Relaxed structures from a DFT study of Hf on Si's site at the intrinsic stacking fault on (111) in Si (Fd-3m)

They can include metastable forms, forms that only their symmetry keeps from distorting, and reference structures, such as a clean host or a free molecule. Many lattices were held, and may come from another functional. Learned potentials proposed many of the starting structures, and made any amorphous part.

A periodic cell with the fault and a point defect at one site (1 Hf and 191 Si atoms), relaxed in r2SCAN:
192
Lattice="11.54 -6.6626 0 0 13.3252 0 0 0 25.1684" pbc="T T T"
Si 5.741 3.315 -0.001
Si 9.563 -3.319 2.266
Si 3.841 0.001 2.319
Si 7.676 -0.002 2.33
Si 11.527 -0.01 2.328
Si 1.92 3.326 2.32
Si 9.59 3.321 2.336
Si 3.836 6.648 2.33
Si 7.67 6.645 2.336
Si 11.522 6.653 2.316
Si 1.908 9.942 2.266
Si 5.754 9.988 2.328
Si 5.709 3.296 2.364
Si 11.488 -4.416 2.997
Si 1.92 12.158 2.997
Si 5.757 -1.118 3.117
Si 9.6 -1.114 3.108
Si 7.659 2.217 3.125
Si 11.522 2.213 3.106
Si 1.91 5.544 3.117
Si 5.749 5.525 3.125
Si 9.606 5.546 3.108
Si 3.835 8.87 3.108
Si 7.677 8.872 3.106
Si 3.784 2.185 3.208
Si 11.403 -4.211 5.299
Si 2.054 11.983 5.299
Si 5.78 -1.102 5.475
Si 9.583 -1.059 5.469
Si 7.623 2.227 5.482
Si 11.521 2.207 5.465
Si 5.739 5.49 5.482
Si 1.935 5.557 5.475
Si 9.635 5.564 5.462
Si 3.873 8.83 5.469
Si 7.671 8.875 5.465
Si 3.563 2.057 5.588
Si 9.629 -5.515 6.225
Si 0.038 11.098 6.225
Si 7.696 -2.221 6.257
Si 11.508 -2.11 6.265
Si 5.663 1.123 6.258
Si 9.565 1.145 6.253
Si 3.803 4.343 6.258
Si 7.696 4.444 6.256
Si 5.773 7.712 6.253
Si 1.923 7.776 6.257
Si 3.927 11.023 6.265
Hf 1.279 0.739 6.507
Si 9.668 -5.527 8.596
Si 3.868 -2.217 8.619
Si 7.712 -2.201 8.612
Si 5.799 1.12 8.612
Si 9.642 1.137 8.606
Si 0.013 4.461 8.619
Si 3.868 4.464 8.612
Si 7.709 4.452 8.609
Si 1.949 7.782 8.612
Si 5.805 7.784 8.606
Si 0.047 11.138 8.596
Si 2.09 1.208 8.849
Si 5.796 -3.322 9.403
Si 9.636 -3.312 9.404
Si 0.072 0.042 9.41
Si 7.725 0.024 9.402
Si 5.785 3.341 9.408
Si 9.647 3.364 9.389
Si 0.02 6.683 9.403
Si 3.882 6.68 9.402
Si 7.735 6.674 9.389
Si 1.949 10.003 9.404
Si 3.944 -0.025 9.488
Si 1.949 3.429 9.488
Si 5.794 -3.322 11.776
Si 9.638 -3.317 11.777
Si 0.029 0.018 11.789
Si 3.897 -0.005 11.838
Si 7.719 0.014 11.775
Si 5.788 3.343 11.78
Si 1.942 3.379 11.838
Si 9.64 3.351 11.764
Si 0.019 6.68 11.776
Si 3.871 6.68 11.775
Si 7.721 6.675 11.765
Si 1.945 10.007 11.777
Si 9.638 -5.538 12.567
Si 3.871 -2.228 12.593
Si 7.714 -2.208 12.568
Si 1.956 1.131 12.574
Si 5.809 1.128 12.593
Si 9.638 1.13 12.564
Si 0.005 4.468 12.594
Si 3.88 4.469 12.593
Si 7.714 4.455 12.561
Si 1.944 7.786 12.568
Si 5.797 7.784 12.564
Si 0.022 11.117 12.566
Si 9.632 -5.543 14.94
Si 7.705 -2.211 14.941
Si 1.937 1.119 14.943
Si 9.63 1.123 14.936
Si 7.708 4.451 14.935
Si 1.937 7.78 14.941
Si 5.787 7.78 14.936
Si 0.014 11.115 14.94
Si 3.86 -2.222 14.958
Si 5.79 1.123 14.958
Si 0.004 4.456 14.958
Si 3.866 4.455 14.958
Si 5.786 -3.328 15.733
Si 9.624 -3.324 15.735
Si 0.013 0.009 15.73
Si 3.86 0.007 15.729
Si 7.712 0.008 15.733
Si 1.935 3.341 15.728
Si 5.788 3.343 15.739
Si 9.629 3.342 15.726
Si 0.01 6.677 15.733
Si 3.862 6.676 15.733
Si 7.708 6.67 15.726
Si 1.932 9.998 15.735
Si 5.776 -3.33 18.083
Si 9.618 -3.33 18.087
Si 0.002 0.002 18.084
Si 3.849 0.004 18.079
Si 7.701 0.004 18.084
Si 1.927 3.332 18.079
Si 5.778 3.337 18.089
Si 9.621 3.335 18.079
Si 0.004 6.668 18.083
Si 3.853 6.668 18.084
Si 7.698 6.666 18.079
Si 1.925 9.996 18.087
Si 7.696 -4.441 18.868
Si 1.926 -1.108 18.866
Si 5.772 -1.106 18.857
Si 9.622 -1.108 18.866
Si 0.003 2.223 18.866
Si 3.851 2.224 18.863
Si 7.7 2.224 18.867
Si 1.928 5.552 18.857
Si 5.775 5.557 18.867
Si 9.617 5.553 18.866
Si 0.001 8.887 18.868
Si 3.851 8.888 18.866
Si 11.535 -4.445 21.22
Si 5.76 -1.108 21.207
Si 9.613 -1.111 21.219
Si 3.843 2.219 21.217
Si 7.691 2.22 21.221
Si 11.535 2.217 21.22
Si 1.921 5.543 21.207
Si 9.606 5.546 21.221
Si 5.768 5.551 21.221
Si 3.844 8.881 21.219
Si 7.687 8.881 21.22
Si 1.917 12.213 21.22
Si 7.679 -2.217 21.986
Si 11.536 -2.223 21.999
Si 1.919 1.108 22.003
Si 5.766 1.11 21.999
Si 9.612 1.108 22.006
Si 3.844 4.439 21.999
Si 7.683 4.436 22.015
Si 11.531 4.438 22.001
Si 1.919 7.759 21.986
Si 5.765 7.77 22.006
Si 9.609 7.768 22.001
Si 3.842 11.103 21.999
Si 7.664 -2.215 24.333
Si 1.914 7.744 24.333
Si 11.527 -2.227 24.352
Si 1.915 1.106 24.357
Si 5.759 1.107 24.353
Si 9.605 1.105 24.361
Si 3.838 4.434 24.353
Si 7.669 4.427 24.374
Si 11.524 4.431 24.353
Si 5.759 7.766 24.361
Si 9.599 7.764 24.353
Si 3.834 11.096 24.352
Si 9.581 -3.325 25.096
Si 3.84 -0.006 25.136
Si 7.679 -0.003 25.141
Si 11.529 -0.009 25.14
Si 1.915 3.329 25.136
Si 9.6 3.324 25.148
Si 3.837 6.652 25.141
Si 7.679 6.651 25.148
Si 11.528 6.656 25.131
Si 1.91 9.96 25.096
Si 5.757 9.988 25.14

A periodic cell with the fault and a point defect at one site (1 Hf and 191 Si atoms), relaxed in r2SCAN:
192
Lattice="11.54 -6.6626 0 0 13.3252 0 0 0 25.1684" pbc="T T T"
Hf 10.912 6.302 0.237
Si 5.788 -3.314 2.33
Si 9.627 -3.311 2.34
Si 3.875 0.009 2.331
Si 7.717 0.025 2.33
Si 5.786 3.342 2.328
Si 1.944 3.353 2.331
Si 9.661 3.363 2.315
Si 0.023 6.672 2.33
Si 3.878 6.673 2.33
Si 7.741 6.688 2.315
Si 1.945 9.995 2.34
Si 0.157 0.093 2.599
Si 7.711 -4.423 3.119
Si 5.799 -1.091 3.119
Si 9.637 -1.09 3.122
Si 3.862 2.231 3.119
Si 7.722 2.252 3.107
Si 1.953 5.57 3.119
Si 5.81 5.564 3.107
Si 9.679 5.59 3.13
Si 0.023 8.892 3.12
Si 3.873 8.893 3.122
Si 2.021 -1.138 3.205
Si 0.024 2.322 3.205
Si 7.711 -4.428 5.476
Si 1.979 -1.119 5.537
Si 5.794 -1.098 5.477
Si 9.637 -1.093 5.48
Si 3.868 2.235 5.474
Si 7.718 2.241 5.466
Si 0.019 2.276 5.537
Si 1.945 5.569 5.477
Si 5.798 5.566 5.466
Si 9.641 5.568 5.487
Si 0.019 8.895 5.476
Si 3.871 8.894 5.48
Si 9.636 -5.532 6.266
Si 3.896 -2.223 6.299
Si 7.715 -2.207 6.261
Si 1.947 1.125 6.267
Si 5.794 1.126 6.253
Si 9.634 1.127 6.261
Si 0.022 4.487 6.299
Si 3.871 4.457 6.253
Si 7.715 4.456 6.263
Si 1.945 7.787 6.261
Si 5.792 7.782 6.261
Si 0.026 11.113 6.266
Si 9.628 -5.544 8.618
Si 3.876 -2.219 8.64
Si 7.709 -2.212 8.615
Si 1.939 1.121 8.618
Si 5.787 1.121 8.608
Si 9.629 1.122 8.616
Si 0.015 4.468 8.64
Si 3.863 4.453 8.608
Si 7.707 4.451 8.617
Si 1.937 7.784 8.615
Si 5.785 7.78 8.616
Si 0.011 11.112 8.618
Si 5.794 -3.329 9.417
Si 9.63 -3.321 9.404
Si 0.013 0.009 9.402
Si 3.864 0.011 9.402
Si 7.706 0.009 9.401
Si 1.94 3.343 9.402
Si 5.783 3.34 9.4
Si 9.627 3.34 9.407
Si 0.013 6.685 9.417
Si 3.86 6.671 9.401
Si 7.705 6.67 9.407
Si 1.938 10.003 9.404
Si 5.779 -3.33 11.783
Si 9.62 -3.329 11.773
Si 0.004 0.004 11.774
Si 3.853 0.007 11.772
Si 7.698 0.005 11.772
Si 1.932 3.336 11.772
Si 5.774 3.335 11.771
Si 9.619 3.336 11.777
Si 0.005 6.672 11.783
Si 3.851 6.666 11.772
Si 7.697 6.665 11.777
Si 1.926 9.998 11.773
Si 9.62 -5.55 12.566
Si 3.849 -2.215 12.557
Si 7.699 -2.215 12.567
Si 1.927 1.114 12.563
Si 5.775 1.115 12.565
Si 9.617 1.115 12.568
Si 0.005 4.443 12.557
Si 3.852 4.446 12.565
Si 7.693 4.443 12.568
Si 1.93 7.778 12.568
Si 5.773 7.774 12.568
Si 0.002 11.108 12.566
Si 7.689 -2.22 14.936
Si 11.536 -2.23 14.924
Si 1.919 1.11 14.933
Si 5.766 1.111 14.936
Si 9.611 1.108 14.937
Si 3.843 4.441 14.936
Si 7.682 4.437 14.939
Si 11.533 4.44 14.937
Si 1.92 7.771 14.937
Si 5.763 7.772 14.937
Si 9.61 7.77 14.937
Si 3.836 11.108 14.924
Si 9.612 -3.333 15.72
Si 3.842 0 15.72
Si 7.687 -0.001 15.726
Si 11.535 -0.013 15.707
Si 1.92 3.329 15.72
Si 5.759 3.326 15.735
Si 9.607 3.329 15.722
Si 3.842 6.66 15.726
Si 7.685 6.658 15.722
Si 11.535 6.662 15.723
Si 1.918 9.993 15.72
Si 5.755 9.999 15.707
Si 9.602 -3.338 18.072
Si 3.835 -0.002 18.072
Si 7.681 -0.005 18.079
Si 11.529 -0.027 18.053
Si 1.914 3.325 18.072
Si 5.745 3.318 18.093
Si 9.6 3.322 18.073
Si 3.835 6.656 18.079
Si 7.675 6.655 18.073
Si 11.531 6.659 18.076
Si 1.909 9.987 18.072
Si 5.739 10.001 18.053
Si 11.526 2.188 18.817
Si 7.656 8.89 18.817
Si 11.531 -4.443 18.855
Si 5.755 -1.112 18.86
Si 9.604 -1.118 18.858
Si 3.818 2.206 18.887
Si 7.676 2.215 18.866
Si 1.913 5.542 18.86
Si 5.754 5.542 18.867
Si 9.604 5.546 18.85
Si 3.832 8.879 18.858
Si 1.916 12.21 18.855
Si 11.536 -4.446 21.207
Si 5.751 -1.112 21.217
Si 9.601 -1.12 21.215
Si 7.666 2.211 21.223
Si 11.523 2.171 21.156
Si 1.911 5.539 21.217
Si 5.746 5.536 21.223
Si 9.598 5.543 21.203
Si 3.829 8.878 21.215
Si 7.64 8.896 21.156
Si 1.916 12.216 21.207
Si 3.785 2.187 21.252
Si 11.535 4.387 21.887
Si 9.566 7.799 21.887
Si 7.675 -2.223 21.996
Si 11.525 -2.227 22.003
Si 5.736 1.107 22.013
Si 9.597 1.103 21.994
Si 3.825 4.416 22.013
Si 7.681 4.436 21.994
Si 1.91 7.761 21.996
Si 5.752 7.763 21.994
Si 3.832 11.097 22.003
Si 1.86 1.076 22.094
Si 9.482 -5.325 24.191
Si 0.128 10.878 24.191
Si 7.712 4.454 24.348
Si 3.854 -2.213 24.361
Si 7.658 -2.17 24.356
Si 5.701 1.116 24.37
Si 9.596 1.098 24.352
Si 0.009 4.447 24.361
Si 3.816 4.381 24.37
Si 1.948 7.72 24.357
Si 5.747 7.764 24.352
Si 1.647 0.953 24.474
Si 5.77 -3.332 25.143
Si 3.741 0.012 25.145
Si 7.641 0.034 25.142
Si 11.538 0.003 25.143
Si 1.879 3.237 25.145
Si 5.773 3.335 25.142
Si 9.654 3.326 25.112
Si 3.848 6.603 25.142
Si 7.705 6.7 25.112
Si 9.583 -3.221 25.153
Si 2.001 9.912 25.153

A periodic cell with the fault and a point defect at one site (1 Hf and 191 Si atoms), relaxed in r2SCAN:
192
Lattice="11.54 -6.6626 0 0 13.3252 0 0 0 25.1684" pbc="T T T"
Si 5.776 -3.334 2.339
Si 9.62 -3.336 2.337
Si 0 0 2.336
Si 3.841 -0.001 2.337
Si 7.693 0 2.33
Si 1.92 3.327 2.337
Si 5.764 3.328 2.339
Si 9.619 3.337 2.337
Si 0 6.67 2.338
Si 3.847 6.663 2.33
Si 7.699 6.662 2.337
Si 1.922 9.999 2.337
Si 7.703 -4.446 3.135
Si 1.919 -1.107 3.133
Si 5.769 -1.11 3.114
Si 9.618 -1.111 3.114
Si 0 2.216 3.132
Si 3.838 2.216 3.135
Si 7.694 2.222 3.114
Si 1.923 5.551 3.114
Si 5.772 5.553 3.114
Si 9.621 5.555 3.133
Si 0 8.894 3.135
Si 3.846 8.885 3.114
Si 7.714 -4.453 5.499
Si 1.913 -1.103 5.494
Si 5.768 -1.109 5.468
Si 9.618 -1.111 5.468
Si 0 2.21 5.494
Si 3.826 2.21 5.5
Si 7.694 2.224 5.468
Si 1.922 5.552 5.468
Si 5.772 5.553 5.468
Si 9.627 5.559 5.494
Si 0 8.909 5.499
Si 3.846 8.887 5.468
Si 7.692 -2.22 6.248
Si 5.77 1.113 6.249
Si 9.618 1.11 6.248
Si 3.849 4.442 6.249
Si 1.922 7.773 6.249
Si 5.77 7.776 6.249
Si 9.636 -5.562 6.328
Si 3.843 -2.218 6.254
Si 1.904 1.101 6.328
Si 0 4.439 6.253
Si 7.696 4.445 6.253
Si 0 11.128 6.328
Si 3.846 -2.219 8.606
Si 7.692 -2.22 8.598
Si 5.769 1.112 8.599
Si 9.617 1.112 8.598
Si 0 4.442 8.606
Si 3.847 4.442 8.598
Si 7.693 4.443 8.606
Si 1.922 7.774 8.598
Si 5.77 7.775 8.598
Si 9.698 -5.598 8.706
Si 1.842 1.065 8.706
Si -0.001 11.199 8.706
Si 5.769 -3.33 9.387
Si 9.612 -3.336 9.379
Si 3.843 0.008 9.38
Si 7.693 0.001 9.387
Si 1.928 3.327 9.379
Si 5.77 3.333 9.387
Si 9.624 3.332 9.38
Si 0 6.663 9.386
Si 3.846 6.664 9.387
Si 7.696 6.671 9.38
Si 1.916 9.994 9.38
Si 0 0.002 9.818
Si 9.582 -3.227 11.739
Si 3.954 -0.022 11.74
Si 9.544 3.251 11.739
Si 1.958 3.436 11.739
Si 7.587 6.641 11.739
Si 1.996 9.913 11.74
Si 5.773 -3.332 11.758
Si 7.694 0.001 11.755
Si 5.766 3.329 11.759
Si 0.001 6.667 11.758
Si 3.848 6.663 11.755
Si 9.356 -5.401 12.506
Si 2.187 1.263 12.507
Si 0 10.805 12.505
Si 3.855 -2.226 12.562
Si 7.66 -2.182 12.56
Si 5.82 1.121 12.561
Si 9.602 1.063 12.56
Si 7.684 4.437 12.562
Si -0.001 4.452 12.561
Si 3.881 4.48 12.56
Si 1.94 7.725 12.56
Si 5.721 7.785 12.56
Hf 0.001 0.002 12.801
Si 9.551 -5.515 14.866
Si 3.858 -2.228 14.928
Si 7.693 -2.217 14.927
Si 1.99 1.148 14.866
Si 5.776 1.107 14.928
Si 9.613 1.105 14.927
Si 3.849 4.446 14.928
Si 7.683 4.435 14.928
Si 0.001 4.453 14.928
Si 1.928 7.768 14.928
Si 5.765 7.77 14.928
Si 0.001 11.027 14.865
Si 0.001 -0.001 15.619
Si 5.779 -3.337 15.723
Si 9.623 -3.321 15.716
Si 3.855 -0.012 15.717
Si 7.694 -0.001 15.728
Si 1.919 3.342 15.716
Si 5.764 3.326 15.723
Si 9.605 3.329 15.716
Si 0.001 6.67 15.723
Si 3.847 6.662 15.728
Si 7.687 6.651 15.716
Si 1.937 9.992 15.716
Si 0.001 13.323 18.017
Si 9.615 -3.33 18.068
Si 3.852 -0.002 18.069
Si 7.694 -0.002 18.079
Si 1.926 3.333 18.069
Si 5.77 3.329 18.076
Si 9.615 3.325 18.069
Si 0.001 6.661 18.076
Si 3.848 6.661 18.08
Si 7.69 6.66 18.069
Si 1.926 9.988 18.069
Si 5.772 9.991 18.076
Si 0.001 2.217 18.834
Si 9.619 5.551 18.835
Si 1.923 12.213 18.835
Si 5.772 -1.114 18.863
Si 9.618 -1.111 18.862
Si 3.846 2.218 18.858
Si 7.693 2.218 18.863
Si 5.77 5.549 18.863
Si 1.924 5.552 18.863
Si 0.001 8.883 18.857
Si 3.849 8.881 18.863
Si 7.696 8.881 18.857
Si 5.77 -1.113 21.218
Si 9.618 -1.113 21.218
Si 0.001 2.21 21.201
Si 3.846 2.218 21.214
Si 7.694 2.219 21.218
Si 1.924 5.55 21.218
Si 5.771 5.55 21.218
Si 9.625 5.554 21.201
Si 0.001 8.882 21.214
Si 3.848 8.882 21.218
Si 7.695 8.881 21.214
Si 1.917 12.217 21.202
Si 7.695 -2.224 22.003
Si 1.923 1.108 21.998
Si 5.77 1.109 22.004
Si 9.619 1.109 22.003
Si 0.001 4.434 21.997
Si 3.847 4.439 22.004
Si 7.699 4.442 21.998
Si 1.923 7.772 22.003
Si 5.772 7.772 22.004
Si 9.619 7.77 21.998
Si 0.001 11.104 21.998
Si 3.843 11.105 21.998
Si 9.619 -5.555 24.356
Si 3.845 -2.221 24.359
Si 7.695 -2.223 24.36
Si 1.922 1.108 24.356
Si 5.769 1.109 24.36
Si 9.618 1.111 24.36
Si 0.001 4.438 24.358
Si 3.846 4.439 24.36
Si 7.696 4.442 24.359
Si 1.923 7.774 24.36
Si 5.773 7.772 24.36
Si 0.001 11.105 24.356
Si 5.772 -3.333 25.147
Si 9.619 -3.335 25.147
Si 0.001 -0.001 25.146
Si 3.844 0 25.148
Si 7.694 -0.001 25.143
Si 1.923 3.328 25.147
Si 5.769 3.33 25.147
Si 9.619 3.333 25.147
Si 0.001 6.663 25.147
Si 3.848 6.662 25.143
Si 7.697 6.662 25.147
Si 1.922 9.995 25.147

A periodic cell with the fault and a point defect at one site (1 Hf and 191 Si atoms), relaxed in r2SCAN:
192
Lattice="11.54 -6.6626 0 0 13.3252 0 0 0 25.1684" pbc="T T T"
Si 5.766 -3.33 2.325
Si 9.619 -3.333 2.331
Si 0.002 -0.002 2.335
Si 3.849 -0.002 2.331
Si 7.695 -0.002 2.335
Si 1.925 3.329 2.33
Si 5.779 3.333 2.325
Si 9.619 3.33 2.331
Si 0.002 6.653 2.325
Si 3.849 6.661 2.335
Si 7.696 6.661 2.331
Si 1.925 9.992 2.331
Si 7.688 -4.439 3.102
Si 1.926 -1.113 3.117
Si 5.771 -1.111 3.117
Si 9.619 -1.114 3.117
Si 0.002 2.22 3.117
Si 3.856 2.223 3.101
Si 7.697 2.22 3.117
Si 1.925 5.549 3.117
Si 5.774 5.551 3.117
Si 9.619 5.55 3.117
Si 0.002 8.873 3.101
Si 3.848 8.883 3.117
Si 3.862 2.227 5.45
Si 0.002 8.867 5.45
Si 7.682 -4.436 5.45
Si 1.926 -1.112 5.472
Si 5.77 -1.11 5.472
Si 9.618 -1.115 5.472
Si 0.002 2.22 5.472
Si 7.697 2.22 5.472
Si 1.925 5.548 5.472
Si 5.774 5.552 5.472
Si 9.618 5.55 5.472
Si 3.846 8.883 5.472
Si 9.599 -5.543 6.231
Si 1.945 1.12 6.23
Si 0.002 11.08 6.231
Si 3.848 -2.222 6.259
Si 7.692 -2.222 6.252
Si 5.773 1.112 6.252
Si 9.62 1.106 6.252
Si 0.002 4.439 6.259
Si 3.852 4.441 6.252
Si 7.696 4.441 6.259
Si 1.924 7.769 6.252
Si 5.77 7.774 6.252
Si 9.593 -5.539 8.577
Si 3.849 -2.222 8.615
Si 7.692 -2.222 8.607
Si 1.95 1.124 8.576
Si 5.773 1.112 8.606
Si 9.619 1.106 8.606
Si 0.002 4.441 8.614
Si 3.851 4.441 8.606
Si 7.694 4.44 8.614
Si 1.924 7.769 8.606
Si 5.77 7.774 8.607
Si 0.002 11.073 8.576
Si 0.002 -0.001 9.231
Si 5.771 -3.332 9.403
Si 9.613 -3.33 9.398
Si 3.853 0.002 9.398
Si 7.695 -0.001 9.394
Si 1.93 3.332 9.398
Si 5.772 3.33 9.402
Si 9.619 3.324 9.398
Si 0.001 6.661 9.402
Si 3.848 6.661 9.394
Si 7.691 6.665 9.398
Si 1.925 9.987 9.398
Si 5.772 -3.332 11.776
Si 9.591 -3.281 11.771
Hf 0.002 0.001 11.822
Si 3.907 -0.004 11.77
Si 7.696 -0.001 11.763
Si 5.772 3.33 11.775
Si 9.589 3.282 11.771
Si 1.952 3.38 11.771
Si 0.002 6.66 11.775
Si 3.849 6.662 11.763
Si 7.638 6.659 11.771
Si 1.956 9.944 11.771
Si 9.417 -5.437 12.649
Si 3.85 -2.223 12.573
Si 7.673 -2.193 12.568
Si 5.808 1.114 12.567
Si 9.606 1.077 12.567
Si 2.128 1.225 12.648
Si 0.002 4.442 12.573
Si 7.694 4.439 12.573
Si 3.87 4.469 12.567
Si 1.939 7.738 12.567
Si 5.738 7.777 12.567
Si 0.003 10.872 12.647
Si 3.848 -2.221 14.947
Si 7.693 -2.218 14.94
Si 5.778 1.11 14.94
Si 9.617 1.104 14.94
Si 0.003 4.439 14.947
Si 3.853 4.445 14.939
Si 7.697 4.441 14.947
Si 1.928 7.767 14.94
Si 5.767 7.773 14.94
Si 9.586 -5.534 14.984
Si 1.959 1.128 14.983
Si 0.003 11.065 14.984
Si 5.773 -3.332 15.732
Si 0.003 -0.001 15.7
Si 7.696 -0.001 15.734
Si 5.773 3.331 15.731
Si 0.003 6.661 15.732
Si 3.85 6.661 15.734
Si 9.615 -3.316 15.752
Si 3.866 -0.005 15.751
Si 1.931 3.347 15.751
Si 9.608 3.318 15.751
Si 7.68 6.657 15.752
Si 1.938 9.981 15.751
Si 5.774 -3.333 18.087
Si 9.618 -3.324 18.099
Si 0.003 -0.001 18.065
Si 3.858 -0.005 18.099
Si 7.696 -0.001 18.088
Si 1.927 3.339 18.099
Si 5.772 3.329 18.086
Si 9.612 3.324 18.099
Si 0.003 6.662 18.087
Si 3.85 6.661 18.088
Si 7.688 6.658 18.099
Si 1.933 9.987 18.099
Si 7.696 -4.443 18.874
Si 1.924 -1.111 18.865
Si 5.779 -1.115 18.878
Si 9.62 -1.105 18.878
Si 0.003 2.217 18.865
Si 3.85 2.22 18.873
Si 7.69 2.216 18.878
Si 5.767 5.547 18.878
Si 1.926 5.558 18.878
Si 9.622 5.552 18.865
Si 0.003 8.881 18.873
Si 3.856 8.879 18.878
Si 7.696 -4.443 21.228
Si 1.924 -1.111 21.22
Si 5.776 -1.114 21.23
Si 9.619 -1.109 21.23
Si 0.003 2.216 21.22
Si 3.85 2.219 21.227
Si 7.694 2.218 21.23
Si 5.77 5.549 21.23
Si 1.926 5.553 21.23
Si 9.622 5.552 21.22
Si 0.003 8.881 21.227
Si 3.852 8.88 21.23
Si 9.62 -5.554 22.008
Si 3.848 -2.222 22.005
Si 7.698 -2.223 22.013
Si 1.926 1.108 22.008
Si 5.772 1.108 22.013
Si 9.619 1.111 22.013
Si 0.003 4.438 22.005
Si 3.848 4.439 22.013
Si 7.698 4.441 22.005
Si 1.927 7.773 22.013
Si 5.774 7.77 22.013
Si 0.003 11.103 22.008
Si 9.62 -5.554 24.363
Si 3.847 -2.221 24.358
Si 7.696 -2.223 24.366
Si 1.926 1.108 24.362
Si 5.772 1.108 24.365
Si 9.619 1.109 24.365
Si 0.003 4.437 24.358
Si 3.849 4.44 24.365
Si 7.699 4.441 24.357
Si 1.926 7.771 24.365
Si 5.773 7.771 24.366
Si 0.003 11.103 24.362
Si 5.769 -3.331 25.142
Si 9.621 -3.334 25.146
Si 0.003 -0.002 25.148
Si 3.849 -0.003 25.146
Si 7.696 -0.002 25.149
Si 1.925 3.329 25.146
Si 5.777 3.332 25.141
Si 9.619 3.331 25.146
Si 0.003 6.656 25.141
Si 3.849 6.661 25.149
Si 7.697 6.66 25.146
Si 1.926 9.993 25.146
